Relaxed point defects in TeLi10Ga6Zn21O38 (P3)

Each is one defect in a periodic cell, named by the atoms that it adds and removes. Nearby atoms may have rearranged, and its site needn't be the most stable one. Unless it was free, the lattice is the bulk crystal's, which may come from another functional.

One O vacancy (Ga12Li20O75Te2Zn42, charge +2), loosely relaxed in r2SCAN:
151
Lattice="0 0 -10.2882 6.9721 -12.076 0 -6.9721 -12.076 0" pbc="T T T"
Zn -0.676 -17.72 -10.253
Li 4.384 -14.069 -10.284
Te -6.941 -12.126 -10.266
Li -4.308 -10.211 -10.278
Zn 1.084 -9.599 -10.282
Ga 4.84 -9.129 -8.665
O -0.353 -20.922 -8.376
O 4.153 -10.76 -8.393
O -4.407 -10.32 -8.356
O 3.738 -7.666 -8.369
O 0.245 -3.132 -8.371
O 0.005 -0.015 -8.435
O 2.086 -19.097 -8.29
O -0.691 -17.883 -8.284
O -3.638 -16.42 -8.295
O 1.875 -15.797 -8.325
O -1.178 -14.627 -8.33
O 4.374 -14.027 -8.306
O -3.968 -13.365 -8.321
O 1.561 -12.774 -8.298
O -1.569 -11.482 -8.315
O 1.106 -9.581 -8.304
O -1.885 -8.252 -8.345
O 0.765 -6.348 -8.314
O -2.191 -4.979 -8.317
Li 0.78 -22.394 -7.759
Li -5.806 -13.672 -7.785
Li 5.054 -12.292 -7.751
Ga 0.32 -19.309 -7.693
Zn -2.552 -17.972 -7.697
Zn 2.9 -17.356 -7.714
Li 0.012 -16.088 -7.713
Ga -2.914 -14.77 -7.717
Ga 2.622 -14.221 -7.709
Zn -0.352 -12.95 -7.718
Ga -3.375 -11.688 -7.702
Zn 2.334 -10.99 -7.697
Zn -0.768 -9.744 -7.727
Zn -3.721 -8.615 -7.718
Zn 1.832 -7.863 -7.721
Zn -1.117 -6.566 -7.738
Zn 1.377 -4.565 -7.717
Ga -1.453 -3.321 -7.701
O -2.919 -14.809 -5.864
O 2.602 -14.182 -5.855
O -3.34 -11.702 -5.867
O -1.468 -3.352 -5.866
O 0.325 -19.354 -5.835
O 0.008 -16.102 -5.794
O -5.919 -13.468 -5.763
O -0.747 -9.763 -5.759
O -3.741 -8.532 -5.773
O -1.148 -6.575 -5.769
O 1.469 -4.645 -5.775
O 0.617 -22.578 -5.722
O -2.565 -18.021 -5.716
O 2.92 -17.375 -5.747
O -0.343 -12.908 -5.748
O 5.273 -12.273 -5.704
O 2.318 -11.016 -5.748
O 1.86 -7.865 -5.742
Zn 2.219 -19.099 -5.199
Zn -0.67 -17.765 -5.161
Zn -3.715 -16.438 -5.188
Zn 1.808 -15.859 -5.155
Zn -1.07 -14.642 -5.159
Li -3.943 -13.341 -5.154
Zn 1.509 -12.691 -5.197
Zn -1.556 -11.462 -5.182
Zn 1.104 -9.614 -5.176
Zn -1.914 -8.289 -5.174
Zn 0.68 -6.305 -5.195
Zn -2.185 -5.007 -5.187
Li 4.385 -14.093 -5.149
Li -4.286 -10.222 -5.149
Li 0.307 -3.269 -5.149
Te 0.025 -0.045 -5.108
Li 0.013 -20.937 -4.911
Li 3.936 -11.082 -4.908
Zn 3.453 -7.351 -4.9
O -6.96 -12.092 -3.276
O 2.088 -19.093 -3.185
O -0.675 -17.853 -3.186
O -3.64 -16.401 -3.18
O 1.882 -15.794 -3.178
O -1.183 -14.616 -3.183
O 4.371 -14.016 -3.176
O -3.977 -13.35 -3.186
O 1.56 -12.773 -3.181
O -1.573 -11.478 -3.172
O -4.405 -10.303 -3.232
O 1.084 -9.583 -3.201
O -1.88 -8.238 -3.195
O 0.766 -6.338 -3.217
O -2.188 -4.972 -3.178
O 0.245 -3.126 -3.231
O 4.168 -10.681 -3.072
O -0.408 -20.901 -3.023
O 3.758 -7.681 -3.011
Li 0.811 -22.412 -2.579
Zn 2.908 -17.357 -2.568
Li 0.019 -16.067 -2.571
Ga -2.924 -14.751 -2.573
Ga 2.621 -14.212 -2.564
Li -5.802 -13.678 -2.622
Zn -0.351 -12.942 -2.567
Li 5.07 -12.312 -2.583
Ga -3.382 -11.675 -2.56
Zn -0.778 -9.743 -2.576
Zn -3.718 -8.6 -2.572
Zn -1.109 -6.55 -2.584
Zn 1.377 -4.564 -2.576
Ga -1.453 -3.31 -2.56
Ga 0.344 -19.24 -2.525
Zn -2.499 -17.873 -2.521
Zn 2.277 -10.992 -2.541
Zn 1.731 -7.874 -2.542
Ga 4.836 -9.133 -2.362
O 0.376 -19.235 -0.685
O 0.011 -16.077 -0.652
O -2.94 -14.792 -0.723
O 2.601 -14.172 -0.712
O -3.349 -11.689 -0.727
O -1.476 -3.337 -0.726
O 0.674 -22.615 -0.608
O -2.55 -17.904 -0.575
O 2.929 -17.37 -0.603
O -5.906 -13.487 -0.603
O -0.353 -12.905 -0.603
O 5.3 -12.315 -0.604
O 2.227 -11.025 -0.613
O -0.762 -9.759 -0.612
O -3.744 -8.523 -0.632
O 1.76 -7.844 -0.597
O -1.147 -6.557 -0.619
O 1.451 -4.633 -0.636
O 4.812 -9.065 -0.437
Li -0.161 -20.915 -0.092
Li 3.973 -10.936 -0.07
Zn 3.558 -7.462 -0.127
Zn 2.234 -19.094 -0.011
Zn -3.744 -16.42 -0.015
Zn 1.813 -15.857 -0.019
Zn -1.089 -14.635 -0.024
Li -3.947 -13.329 -0.005
Zn 1.501 -12.701 -0.02
Zn -1.565 -11.458 -0.04
Zn -1.916 -8.274 -0.04
Zn 0.681 -6.285 -0.001
Zn -2.183 -4.991 -0.042
Li 0.299 -3.259 -0.007

One O vacancy (Ga12Li20O75Te2Zn42), loosely relaxed in r2SCAN:
151
Lattice="0 0 -10.2882 6.9721 -12.076 0 -6.9721 -12.076 0" pbc="T T T"
Li 4.414 -14.033 -10.278
Li -4.355 -10.216 -10.272
Zn 1.083 -9.602 -10.262
Zn 0.68 -6.273 -10.272
Zn -0.678 -17.72 -10.244
O 6.964 -12.079 -8.752
Ga 4.844 -9.139 -8.669
O -0.367 -20.886 -8.378
O 4.102 -10.728 -8.372
O -4.344 -10.305 -8.358
O 3.736 -7.659 -8.368
O 0.229 -3.204 -8.389
O 2.083 -19.096 -8.287
O -0.682 -17.873 -8.27
O -3.63 -16.422 -8.292
O 1.864 -15.799 -8.31
O -1.168 -14.641 -8.315
O 4.36 -14.07 -8.313
O -3.915 -13.363 -8.343
O 1.564 -12.779 -8.291
O -1.551 -11.487 -8.311
O 1.098 -9.587 -8.284
O -1.876 -8.242 -8.325
O 0.775 -6.357 -8.299
O -2.199 -4.995 -8.315
Li -5.899 -13.568 -8.026
Li 0.747 -22.535 -7.942
Li 5.196 -12.276 -7.924
Ga 0.319 -19.315 -7.68
Zn -2.55 -17.976 -7.698
Zn 2.901 -17.358 -7.714
Li 0.014 -16.089 -7.693
Ga -2.916 -14.767 -7.708
Ga 2.633 -14.222 -7.697
Zn -0.348 -12.956 -7.716
Ga -3.376 -11.696 -7.694
Zn 2.332 -10.996 -7.657
Zn -0.778 -9.749 -7.714
Zn -3.724 -8.616 -7.702
Zn 1.842 -7.873 -7.715
Zn -1.108 -6.556 -7.723
Zn 1.382 -4.557 -7.701
Ga -1.449 -3.32 -7.695
O -5.948 -13.438 -6.022
O 0.621 -22.61 -5.908
O -2.914 -14.819 -5.855
O 5.312 -12.282 -5.883
O -3.32 -11.715 -5.862
O -1.473 -3.376 -5.863
O 0.326 -19.356 -5.822
O 0.011 -16.104 -5.773
O 2.603 -14.187 -5.843
O -3.736 -8.533 -5.759
O -1.145 -6.587 -5.753
O 1.477 -4.654 -5.762
O -2.563 -18.032 -5.712
O 2.917 -17.387 -5.743
O -0.332 -12.912 -5.743
O 2.315 -11.02 -5.711
O -0.739 -9.768 -5.744
O 1.868 -7.867 -5.731
Zn 2.215 -19.11 -5.184
Zn -0.669 -17.773 -5.15
Zn -3.711 -16.442 -5.177
Zn -1.073 -14.637 -5.151
Li 4.45 -14.004 -5.22
Li -4.067 -13.354 -5.24
Zn 1.52 -12.699 -5.177
Zn -1.559 -11.471 -5.171
Li -4.39 -10.255 -5.225
Zn 1.111 -9.613 -5.152
Zn -1.916 -8.303 -5.156
Zn 0.681 -6.303 -5.181
Zn -2.183 -5.01 -5.178
Li 0.348 -3.16 -5.234
Zn 1.821 -15.861 -5.148
Te -6.924 -12.138 -5.109
Li 0.057 -21.042 -4.996
Li 4.026 -11.154 -5.003
Zn 3.465 -7.365 -4.883
O -4.42 -10.297 -3.266
O 0.259 -3.111 -3.269
O 2.09 -19.087 -3.173
O -0.676 -17.852 -3.174
O -3.635 -16.405 -3.173
O 1.882 -15.796 -3.168
O -1.186 -14.616 -3.174
O 4.369 -14.006 -3.204
O -3.993 -13.358 -3.216
O 1.556 -12.782 -3.164
O -1.578 -11.483 -3.166
O 1.078 -9.58 -3.178
O -1.879 -8.24 -3.178
O 0.768 -6.341 -3.203
O -2.184 -4.97 -3.172
O -0.407 -20.899 -3.063
O 4.163 -10.68 -3.128
O 3.762 -7.688 -2.995
Zn 2.916 -17.355 -2.555
Li 0.019 -16.067 -2.559
Ga -2.939 -14.738 -2.579
Ga 2.64 -14.214 -2.56
Zn -0.354 -12.941 -2.553
Ga -3.416 -11.68 -2.59
Zn 2.305 -10.994 -2.559
Zn -0.786 -9.754 -2.559
Zn -3.73 -8.622 -2.573
Zn -1.111 -6.546 -2.572
Zn 1.364 -4.542 -2.587
Ga -1.437 -3.28 -2.59
Li 0.818 -22.419 -2.454
Ga 0.338 -19.26 -2.533
Zn -2.501 -17.877 -2.506
Li -5.828 -13.659 -2.488
Li 5.066 -12.302 -2.463
Zn 1.733 -7.874 -2.52
Ga 4.859 -9.169 -2.375
O 0.007 -0.016 -2.274
O -3.346 -11.683 -0.758
O -1.478 -3.341 -0.758
O 0.371 -19.221 -0.692
O -2.93 -14.787 -0.727
O 2.592 -14.185 -0.709
O -2.557 -17.894 -0.56
O 2.93 -17.375 -0.59
O 0.01 -16.074 -0.639
O -0.349 -12.902 -0.588
O 2.208 -11.017 -0.629
O -0.763 -9.759 -0.596
O -3.725 -8.514 -0.635
O 1.755 -7.842 -0.576
O -1.145 -6.556 -0.608
O 1.451 -4.644 -0.65
O 0.745 -22.462 -0.475
O -5.842 -13.59 -0.458
O 5.128 -12.32 -0.478
O 4.798 -9.053 -0.456
Te 0.009 -0.027 -0.351
Li -0.155 -20.907 -0.061
Zn 3.565 -7.47 -0.127
Zn 2.227 -19.108 -0.012
Zn -3.759 -16.396 -0.012
Zn 1.815 -15.859 -0.006
Zn -1.095 -14.629 -0.011
Li -3.999 -13.315 -0.008
Zn 1.516 -12.699 -0.018
Zn -1.587 -11.461 -0.036
Li 3.948 -10.956 -0.02
Zn -1.914 -8.274 -0.017
Zn -2.173 -4.973 -0.039
Li 0.31 -3.211 -0.01

One O vacancy (Ga12Li20O75Te2Zn42, charge -2), loosely relaxed in r2SCAN:
151
Lattice="0 0 -10.2882 6.9721 -12.076 0 -6.9721 -12.076 0" pbc="T T T"
Zn 1.8 -15.881 -10.283
Li 4.402 -14.006 -10.269
Li -4.008 -13.331 -10.285
Li -4.37 -10.204 -10.263
Li 0.31 -3.197 -10.285
Li -0.45 -20.957 -10.218
Li 4.065 -10.693 -10.206
O 6.968 -12.074 -8.724
O 3.706 -7.615 -8.367
O 0.217 -3.18 -8.373
O 2.078 -19.092 -8.295
O -0.68 -17.837 -8.312
O -3.643 -16.403 -8.331
O 1.859 -15.799 -8.298
O -1.184 -14.627 -8.307
O 4.342 -14.056 -8.307
O -3.927 -13.348 -8.325
O 1.549 -12.778 -8.297
O -1.563 -11.473 -8.296
O 4.127 -10.581 -8.257
O -4.354 -10.287 -8.345
O 1.082 -9.565 -8.33
O -1.881 -8.23 -8.315
O 0.758 -6.341 -8.344
O -2.202 -4.983 -8.297
O -0.493 -20.859 -8.23
Li 0.698 -22.48 -7.96
Li -5.914 -13.549 -7.995
Li 5.165 -12.205 -7.956
Ga 0.296 -19.294 -7.69
Zn -2.557 -17.967 -7.713
Zn 2.894 -17.365 -7.703
Li -0.002 -16.092 -7.692
Ga -2.938 -14.77 -7.705
Ga 2.616 -14.214 -7.688
Zn -0.356 -12.944 -7.708
Ga -3.392 -11.68 -7.678
Zn 2.337 -10.971 -7.701
Zn -0.761 -9.734 -7.713
Zn -3.73 -8.597 -7.687
Zn 1.842 -7.847 -7.723
Zn -1.091 -6.545 -7.716
Zn 1.379 -4.558 -7.719
Ga -1.459 -3.299 -7.681
Ga 4.753 -9.043 -7.426
O -5.957 -13.418 -5.975
O 0.625 -22.602 -5.923
O -2.946 -14.838 -5.852
O 5.302 -12.284 -5.923
O 0.379 -19.277 -5.831
O 0.005 -16.101 -5.761
O 2.581 -14.192 -5.833
O -3.328 -11.704 -5.844
O 2.239 -11.046 -5.753
O 1.447 -4.614 -5.777
O -1.493 -3.35 -5.848
O -2.576 -18.033 -5.738
O 2.945 -17.383 -5.729
O -0.362 -12.923 -5.733
O -0.73 -9.763 -5.74
O -3.71 -8.519 -5.742
O 1.898 -7.849 -5.748
O -1.097 -6.569 -5.742
Zn 3.886 -7.889 -5.363
Li -0.126 -20.993 -5.159
Zn 2.219 -19.107 -5.156
Zn -3.715 -16.531 -5.197
Zn -1.109 -14.652 -5.152
Li 4.431 -13.974 -5.207
Li -4.08 -13.359 -5.221
Zn 1.495 -12.702 -5.158
Zn -1.557 -11.455 -5.162
Li 4.014 -11.028 -5.164
Li -4.41 -10.233 -5.204
Zn 1.148 -9.565 -5.162
Zn -1.884 -8.279 -5.156
Zn 0.786 -6.327 -5.184
Zn -2.15 -5.01 -5.165
Li 0.34 -3.141 -5.223
Zn -0.719 -17.777 -5.147
Zn 1.814 -15.879 -5.142
Te 0.012 -0.026 -5.111
O 4.164 -10.75 -3.278
O 3.791 -7.738 -3.301
O 0.25 -3.098 -3.251
O -0.359 -20.923 -3.21
O -0.674 -17.877 -3.164
O -3.638 -16.424 -3.181
O 1.883 -15.81 -3.156
O -1.191 -14.62 -3.167
O 4.362 -14.013 -3.181
O -3.989 -13.366 -3.189
O -1.57 -11.48 -3.151
O -4.411 -10.308 -3.239
O 1.107 -9.585 -3.18
O -1.867 -8.243 -3.173
O 0.779 -6.341 -3.198
O -2.18 -4.977 -3.153
O 2.097 -19.093 -3.142
O 1.546 -12.79 -3.143
Zn -2.565 -18.023 -2.62
Li -0.001 -16.103 -2.556
Ga -2.945 -14.775 -2.574
Ga -3.405 -11.688 -2.569
Zn 2.363 -10.986 -2.56
Zn -0.743 -9.743 -2.564
Ga 4.858 -9.187 -2.603
Zn -3.718 -8.623 -2.569
Zn 1.89 -7.855 -2.632
Zn -1.076 -6.554 -2.57
Zn 1.37 -4.544 -2.599
Ga -1.442 -3.283 -2.572
Ga 0.317 -19.318 -2.544
Zn 2.916 -17.368 -2.529
Ga 2.629 -14.221 -2.549
Li -5.844 -13.638 -2.465
Zn -0.359 -12.95 -2.533
Li 0.796 -22.382 -2.45
Li 5.041 -12.272 -2.45
O 6.96 -12.064 -2.246
O 4.814 -9.107 -0.78
O 0.339 -19.293 -0.693
O -2.932 -14.815 -0.721
O 2.578 -14.202 -0.697
O -3.335 -11.687 -0.735
O 1.856 -7.834 -0.66
O 1.44 -4.615 -0.656
O -1.496 -3.337 -0.739
O -2.591 -17.995 -0.648
O 2.928 -17.398 -0.563
O -0.002 -16.099 -0.632
O -0.34 -12.908 -0.567
O 2.274 -11.006 -0.619
O -0.738 -9.757 -0.596
O -3.7 -8.516 -0.629
O -1.114 -6.554 -0.602
O 0.714 -22.419 -0.428
O -5.86 -13.56 -0.445
O 5.106 -12.27 -0.425
Te 6.965 -12.066 -0.324
Zn -3.728 -16.49 -0.061
Zn 2.182 -19.147 -0.022
Zn -0.736 -17.771 -0.014
Zn -1.097 -14.646 -0.004
Zn 1.545 -12.669 -0.025
Zn -1.569 -11.45 -0.021
Zn 1.141 -9.556 -0.026
Zn -1.89 -8.267 -0.01
Zn 3.735 -7.701 -0.046
Zn 0.764 -6.315 -0.042
Zn -2.163 -4.989 -0.022

One O vacancy (Ga12Li20O75Te2Zn42, charge -1, atomic moments summing to 0.6 μB), loosely relaxed in r2SCAN:
151
Lattice="0 0 -10.2882 6.9721 -12.076 0 -6.9721 -12.076 0" pbc="T T T"
Li -0.408 -20.95 -10.252
Li 4.407 -14.008 -10.274
Li -4.368 -10.206 -10.267
Li 4.052 -10.727 -10.233
O 6.964 -12.072 -8.726
O 0.221 -3.182 -8.38
O 2.085 -19.091 -8.296
O -0.676 -17.844 -8.307
O -3.645 -16.4 -8.327
O 1.861 -15.798 -8.303
O -1.181 -14.632 -8.313
O 4.347 -14.06 -8.309
O -3.928 -13.348 -8.335
O 1.549 -12.785 -8.303
O -1.563 -11.478 -8.304
O 4.105 -10.632 -8.254
O -4.351 -10.29 -8.348
O 1.079 -9.577 -8.325
O -1.88 -8.231 -8.319
O 3.708 -7.621 -8.325
O 0.754 -6.334 -8.336
O -2.201 -4.981 -8.31
O -0.458 -20.857 -8.241
Li -5.911 -13.551 -8.006
Li 0.726 -22.51 -7.95
Li 5.182 -12.25 -7.942
Ga 0.321 -19.276 -7.681
Zn -2.546 -17.93 -7.728
Zn 2.902 -17.358 -7.711
Li 0.006 -16.083 -7.698
Ga -2.934 -14.761 -7.713
Ga 2.622 -14.217 -7.692
Zn -0.359 -12.948 -7.714
Ga -3.388 -11.684 -7.685
Zn 2.296 -10.998 -7.689
Zn -0.776 -9.741 -7.716
Ga 4.774 -9.06 -7.661
Zn -3.726 -8.603 -7.693
Zn 1.798 -7.853 -7.74
Zn -1.105 -6.542 -7.722
Zn 1.377 -4.55 -7.714
Ga -1.455 -3.304 -7.688
O -5.947 -13.434 -5.992
O 0.623 -22.615 -5.919
O -2.933 -14.835 -5.859
O 5.312 -12.298 -5.914
O -3.326 -11.713 -5.851
O -1.48 -3.365 -5.856
O 0.364 -19.299 -5.824
O 0.012 -16.099 -5.768
O 2.592 -14.186 -5.837
O 1.866 -7.87 -5.762
O 1.467 -4.641 -5.775
O -2.553 -18.021 -5.749
O 2.938 -17.382 -5.737
O -0.351 -12.919 -5.74
O 2.258 -11.039 -5.742
O -0.74 -9.767 -5.744
O -3.725 -8.525 -5.748
O -1.113 -6.579 -5.749
Zn 2.226 -19.101 -5.156
Zn -3.709 -16.495 -5.186
Zn -1.097 -14.646 -5.154
Li 4.441 -13.995 -5.211
Li -4.074 -13.361 -5.227
Zn 1.5 -12.706 -5.158
Zn -1.561 -11.465 -5.164
Li -4.398 -10.247 -5.209
Zn -1.9 -8.288 -5.158
Zn 3.703 -7.662 -5.21
Zn 0.743 -6.32 -5.176
Zn -2.16 -5.012 -5.168
Li 0.348 -3.154 -5.231
Li 0.003 -21.014 -5.092
Zn -0.686 -17.766 -5.134
Zn 1.822 -15.869 -5.145
Li 4.006 -11.128 -5.113
Zn 1.119 -9.596 -5.148
Te 0.029 -0.052 -5.112
O 4.164 -10.732 -3.263
O 0.255 -3.1 -3.263
O -0.367 -20.917 -3.188
O -0.68 -17.875 -3.159
O -3.63 -16.424 -3.179
O 1.885 -15.806 -3.162
O -1.188 -14.618 -3.173
O 4.367 -14.009 -3.191
O -3.992 -13.366 -3.199
O -1.573 -11.482 -3.157
O -4.415 -10.306 -3.249
O 1.103 -9.581 -3.172
O -1.871 -8.243 -3.178
O 3.779 -7.723 -3.224
O 0.779 -6.346 -3.198
O -2.179 -4.975 -3.16
O 2.094 -19.091 -3.148
O 1.553 -12.785 -3.148
Zn -2.551 -17.987 -2.566
Li 0.006 -16.091 -2.557
Ga -2.942 -14.763 -2.578
Ga 2.637 -14.22 -2.554
Ga -3.41 -11.687 -2.577
Zn 2.355 -10.989 -2.556
Zn -0.759 -9.747 -2.564
Ga 4.865 -9.191 -2.558
Zn -3.722 -8.626 -2.57
Zn 1.846 -7.86 -2.578
Zn -1.087 -6.555 -2.572
Zn 1.369 -4.542 -2.603
Ga -1.438 -3.281 -2.581
Ga 0.323 -19.307 -2.537
Zn 2.918 -17.364 -2.534
Li -5.843 -13.639 -2.466
Zn -0.356 -12.947 -2.542
Li 5.046 -12.278 -2.452
Li 0.804 -22.391 -2.446
O 6.959 -12.063 -2.25
O 0.343 -19.285 -0.688
O -2.93 -14.808 -0.726
O 2.586 -14.198 -0.703
O -3.341 -11.686 -0.744
O 4.812 -9.103 -0.732
O 1.441 -4.616 -0.663
O -1.49 -3.334 -0.749
O -2.587 -17.982 -0.601
O 2.928 -17.394 -0.57
O 0.003 -16.091 -0.636
O -0.34 -12.903 -0.576
O 2.271 -11.005 -0.617
O -0.745 -9.757 -0.599
O -3.704 -8.517 -0.632
O 1.845 -7.832 -0.615
O -1.119 -6.554 -0.606
O 0.717 -22.422 -0.431
O -5.86 -13.56 -0.446
O 5.106 -12.271 -0.429
Te 6.965 -12.069 -0.328
Zn -3.739 -16.463 -0.057
Zn 3.718 -7.676 -0.057
Zn 2.194 -19.14 -0.025
Zn -0.714 -17.756 -0.008
Zn 1.807 -15.872 0
Zn -1.094 -14.638 -0.01
Li -4.009 -13.326 -0.004
Zn 1.542 -12.677 -0.035
Zn -1.577 -11.454 -0.03
Zn 1.123 -9.572 -0.023
Zn -1.896 -8.267 -0.013
Zn 0.742 -6.295 -0.032
Zn -2.165 -4.982 -0.036
Li 0.309 -3.194 -0.004
